Zr5Se5O3 (Cm)

Zr5Se5O3 was modelled from Zr5S8 (R-3m; itself a constructed crystal) by replacing S by O, then replacing 62.5% of the O by Se in an ordered pattern.

VASP relaxed the cell in r2SCAN, with PBE PAW potentials (O, Se, Zr_sv), a 520 eV cutoff, Gaussian smearing of 0.1 eV. A copy was also relaxed with PBEsol (Quantum ESPRESSO) and the machine-learned potential MACE-MPA-0.

Computing times, on virtual CPUs of a shared Intel Xeon server
Method | k-points | One run
r2SCAN (VASP) | 6×6×6 | not given
r2SCAN (GPAW) | 6×6×6 | 34 min on 8 CPUs
PBEsol (Quantum ESPRESSO) | 6×6×6 | not given
MVS (VASP) | 6×6×6 | not given
MACE-MPA-0 | n/a | under 1 s on 1 CPU
One run is the wall time to compute the 13-atom cell from scratch, at fixed geometry with those k-points, plus any analysis of its bands, orbitals and charges, which differs between methods.

The cell's proportions changed by 29% as it relaxed. The density of states is a broadened average over interpolated bands, and can be 20% or more from the value at the Fermi level itself.

data_Zr5Se5O3
_symmetry_space_group_name_H-M 'Cm'
_symmetry_Int_Tables_number 8
_cell_length_a 12.025
_cell_length_b 7.074
_cell_length_c 7.918
_cell_angle_alpha 90
_cell_angle_beta 127.17
_cell_angle_gamma 90
loop_
_atom_site_label
_atom_site_fract_x
_atom_site_fract_y
_atom_site_fract_z
O1 0.2114 0 0.6183
O2 0.7923 0 0.399
Se1 0.0371 0.2594 0.7956
Se2 0.4655 0.2425 0.21
O3 0.7517 0 0.7018
Se3 0.2465 0 0.2576
Zr1 0.9695 0 0.9641
Zr2 0.5224 0 0.516
Zr3 0.2509 0.2528 0.5147
Zr4 0.9994 0 0.5025

Formation energy (eV/atom): r2SCAN gives −2.178, PBEsol gives −2.005, MACE-MPA-0 gives −1.953
Volume per atom (Å³): r2SCAN gives 20.64, PBEsol gives 20.00, MACE-MPA-0 gives 20.81
Bulk modulus (GPa): MACE-MPA-0 gives 62
Density of states within 0.4 eV of E_F (states/eV per atom): r2SCAN gives 0.30, PBEsol gives 0.31

It has no band gap in r2SCAN, and the states at the Fermi level are mainly Zr d.

At 0 K, MACE-MPA-0 finds no imaginary vibration at the zone centre.